Relaxed structures from a DFT study of a free-standing (-111) film of 2 cation layers cut from monoclinic (P21/c) Hf0.5Zr0.5O2; Hf and Zr in alternate planes, with 4 × (O replaced by 2 F) on each face per 44 Å² cell

They can include metastable forms, forms that only their symmetry keeps from distorting, and reference structures, such as a clean host or a free molecule. Many lattices were held, and may come from another functional. Learned potentials proposed many of the starting structures, and made any amorphous part.

A film (16 F, 4 Hf, 8 O and 4 Zr atoms), relaxed in r2SCAN+rVV10:
32
Lattice="6.7262 0 0 3.2387 6.5365 0 0 0 22.2" pbc="T T F"
F 3.594 4.123 6.988
F 1.834 1.707 7.611
F 4.802 1.392 7.654
F 5.405 5.605 8.219
F 8.19 4.373 8.26
Zr 3.548 4.558 8.805
F 5.481 3.448 9.042
O 0.074 0.009 9.111
Zr 2.009 0.87 9.277
Hf 5.371 1.373 9.483
F 3.368 2.519 9.541
O 3.904 0.002 9.823
Hf 7.11 4.519 9.964
O 7.318 2.246 10.152
O 8.999 4.597 10.615
F 5.118 5.287 10.655
O 5.18 1.837 11.538
F 2.394 1.287 11.629
O 6.895 4.17 12.033
Zr 7.043 1.886 12.246
O 3.584 6.41 12.437
Zr 8.927 4.902 12.741
O 4.019 3.904 12.846
F 7.412 6.44 12.823
Hf 5.399 5.389 12.928
Hf 3.855 1.95 13.383
F 1.832 2.898 13.431
F 5.869 1.903 13.937
F 2.262 0.622 14.003
F 5.972 4.643 14.561
F 8.955 5.333 14.601
F 3.786 2.341 15.212

A film (16 F, 4 Hf, 8 O and 4 Zr atoms), relaxed in r2SCAN+rVV10:
32
Lattice="6.7262 0 0 3.2387 6.5365 0 0 0 21.9" pbc="T T F"
F 3.682 4.049 7.019
F 1.615 2.036 7.287
F 4.141 1.146 7.703
F 5.559 5.771 7.835
F 8.234 4.682 8.06
F 5.665 3.349 8.42
O 0.133 0.188 8.687
Zr 2.137 1.017 8.762
Zr 3.663 4.72 8.791
Hf 5.456 1.482 9.233
F 3.467 2.613 9.435
Hf 7.086 4.398 9.679
F 4.031 0.021 9.766
O 7.401 2.314 9.855
O 5.226 5.182 10.217
O 8.996 4.683 10.389
F 2.444 1.239 11.241
O 5.288 1.805 11.197
O 6.934 4.091 11.765
Zr 7.19 1.884 11.995
O 3.58 6.406 11.972
F 4.104 3.835 12.282
Hf 5.469 5.528 12.394
Zr 8.823 5.072 12.466
O 7.361 6.422 12.693
Hf 3.899 1.853 13.04
F 2.027 3.001 13.016
F 2.008 0.78 13.539
F 5.932 1.953 13.599
F 5.63 4.677 14.082
F 2.771 5.178 14.253
F 3.812 2.143 14.881

A film (16 F, 4 Hf, 8 O and 4 Zr atoms), relaxed in r2SCAN+rVV10:
32
Lattice="6.7262 0 0 3.2387 6.5365 0 0 0 21.7" pbc="T T F"
F 3.7 4.308 6.979
F 1.702 2.048 7.614
F 4.161 1.123 7.812
F 8.244 4.738 8.136
F 5.644 5.758 8.108
F 5.589 3.384 8.432
Zr 3.636 4.723 8.814
O 0.136 0.181 8.872
Zr 2.107 1.016 9.157
Hf 5.442 1.504 9.28
F 3.496 2.687 9.518
Hf 6.977 4.465 9.681
F 4.022 0.04 9.912
O 7.286 2.411 9.907
O 5.154 5.186 10.377
O 8.899 4.688 10.483
O 2.307 1.332 11.346
O 5.259 1.742 11.257
O 6.855 4.055 11.805
F 3.467 6.404 11.785
Zr 7.184 2.002 12.063
F 3.997 3.747 12.201
Zr 8.723 4.983 12.452
Hf 5.326 5.419 12.585
O 7.267 6.275 12.832
Hf 3.798 1.736 12.882
F 1.877 3.088 13.301
F 1.821 0.689 13.597
F 5.884 1.648 13.591
F 3.378 5.334 13.877
F 5.789 4.381 14.111
F 3.735 2.152 14.721

A film (16 F, 4 Hf, 8 O and 4 Zr atoms), relaxed in r2SCAN+rVV10:
32
Lattice="6.7262 0 0 3.2387 6.5365 0 0 0 21.5" pbc="T T F"
F 3.718 4.244 6.986
F 4.519 1.084 7.595
F 1.771 1.818 7.609
F 8.264 4.589 8.106
F 5.748 5.725 8.085
F 5.596 3.381 8.492
Zr 3.622 4.61 8.826
O 0.144 0.066 8.893
Zr 2.072 0.862 9.221
Hf 5.488 1.456 9.21
F 3.488 2.505 9.419
Hf 7.053 4.408 9.694
F 4.092 0.015 9.841
O 7.32 2.325 9.915
O 5.19 5.234 10.346
O 8.944 4.535 10.469
O 5.215 1.923 11.206
O 2.287 1.221 11.471
F 3.239 6.424 11.719
O 6.885 4.078 11.812
Zr 7.106 1.966 12.089
Hf 5.31 5.563 12.445
F 7.361 6.484 12.412
Zr 8.71 4.893 12.595
O 3.932 4.092 12.653
Hf 3.825 2.062 12.765
F 1.836 2.949 13.364
F 1.243 0.509 13.587
F 5.768 2.105 13.616
F 6.23 4.959 14.035
F 9.04 5.689 14.278
F 3.552 1.421 14.514

A film (16 F, 4 Hf, 8 O and 4 Zr atoms), relaxed in r2SCAN+rVV10:
32
Lattice="6.7262 0 0 3.2387 6.5365 0 0 0 21.4" pbc="T T F"
F 3.687 4.349 6.978
F 4.952 0.9 7.272
F 7.448 1.652 7.807
F 5.28 6.014 8.008
F 8.327 4.507 8.223
F 5.714 3.615 8.47
Hf 5.502 1.612 8.94
Zr 3.672 4.504 8.851
O 3.514 2.433 9.012
Zr 2.087 1.036 9.278
F 9.898 6.504 9.353
F 4.117 0.038 9.557
Hf 7.155 4.453 9.872
O 7.318 2.365 9.998
O 5.26 5.33 10.368
O 2.285 4.444 10.636
O 5.193 1.992 11.096
O 2.273 1.241 11.447
F 3.205 6.424 11.833
O 6.854 4.069 11.892
Zr 7.07 1.964 12.079
F 7.408 6.49 12.181
Hf 5.329 5.595 12.47
Hf 3.837 2.127 12.633
O 3.957 4.159 12.793
Zr 8.662 4.94 12.794
F 1.843 2.935 13.362
F 1.273 0.518 13.615
F 5.739 2.149 13.582
F 6.527 5.104 13.992
F 3.585 1.296 14.312
F 9.082 5.786 14.422

A film (16 F, 4 Hf, 8 O and 4 Zr atoms), relaxed in r2SCAN+rVV10:
32
Lattice="6.7262 0 0 3.2387 6.5365 0 0 0 23.5" pbc="T T F"
F 2.487 2.907 6.999
F 3.991 4.789 8.588
Zr 3.058 3.143 8.771
F 4.675 1.859 8.879
F 1.937 1.376 9.252
F 8.166 4.071 9.669
F 5.555 3.566 10.405
F 6.774 0.117 10.587
O 3.962 0.01 10.798
F 3.371 2.521 10.916
Hf 5.345 1.547 10.957
Zr 2.032 0.741 11.268
Hf 7.085 4.555 11.481
O 7.256 2.289 11.63
O 8.831 4.792 12.333
O 5.424 5.523 12.253
O 5.163 1.664 12.926
O 2.342 1.518 13.137
O 6.792 4.011 13.585
F 3.516 6.431 13.557
Zr 7.123 2.03 13.774
F 4.046 3.755 13.936
Zr 8.716 4.991 14.236
Hf 5.333 5.39 14.453
O 7.255 6.289 14.603
Hf 3.774 1.758 14.671
F 1.858 3.099 15.07
F 5.844 1.669 15.309
F 1.859 0.709 15.365
F 3.457 5.327 15.64
F 5.888 4.369 15.962
F 3.736 2.23 16.501
